Relaxed structures: Fm-3m NaI(100) on I4/mmm Rb2CaH4(001)

1 cell of NaI(100) on 1 of Rb2CaH4(001), with [01-1] along [010]; the film is strained by −1.2% and −1.2% in the plane and +0.7% along its normal. The learned potential PET-MAD placed the film on the substrate, for up to three pairs of terminations. DFT then relaxed up to 6 Å on each side of the interface, with the rest of the substrate held and the rest of the film rigid, and the same atoms of each slab alone.

The interface (3 Ca, 12 H, 6 I, 6 Na and 6 Rb atoms), relaxed in r2SCAN+rVV10:
33
Lattice="4.459 0 0 0 4.459 0 0 0 51.84" pbc="T T F"
H 0 4.451 6.643
Rb 2.23 2.224 6.739
Ca 4.458 0.001 8.935
H 2.227 0.002 8.953
H 0.004 2.231 8.956
Rb 2.229 2.229 11.109
H 0 0 11.233
H 2.229 2.229 13.985
Rb 0 0 14.109
H 2.229 0 16.287
H 0 2.229 16.287
Ca 2.229 2.229 16.287
Rb 0 0 18.466
H 2.229 2.229 18.589
H 0 0 21.342
Rb 2.229 2.229 21.465
H 2.225 0.005 23.622
Ca 4.454 0.003 23.648
H 4.456 2.233 23.622
Rb 2.224 2.237 25.716
H 4.442 0.006 26.003
Na 4.412 0.014 28.862
I 2.179 2.244 29.173
I 4.396 0.019 32.286
Na 2.166 2.248 32.35
Na 4.385 0.024 35.532
I 2.156 2.254 35.532
I 4.385 0.024 38.746
Na 2.156 2.254 38.746
I 2.159 2.254 41.916
Na 4.396 0.027 41.986
Na 2.163 2.254 45.027
I 4.392 0.024 45.213

The strained slab of Fm-3m NaI(100) alone (6 I and 6 Na atoms), relaxed in r2SCAN+rVV10:
12
Lattice="4.459 0 0 0 4.459 0 0 0 30.24" pbc="T T F"
I 2.152 2.26 7.052
Na 4.38 0.028 7.236
I 4.375 0.028 10.34
Na 2.156 2.256 10.261
Na 4.372 0.03 13.508
I 2.142 2.26 13.508
I 4.372 0.03 16.722
Na 2.142 2.26 16.722
I 2.145 2.26 19.892
Na 4.382 0.034 19.961
Na 2.15 2.26 23.003
I 4.378 0.03 23.189
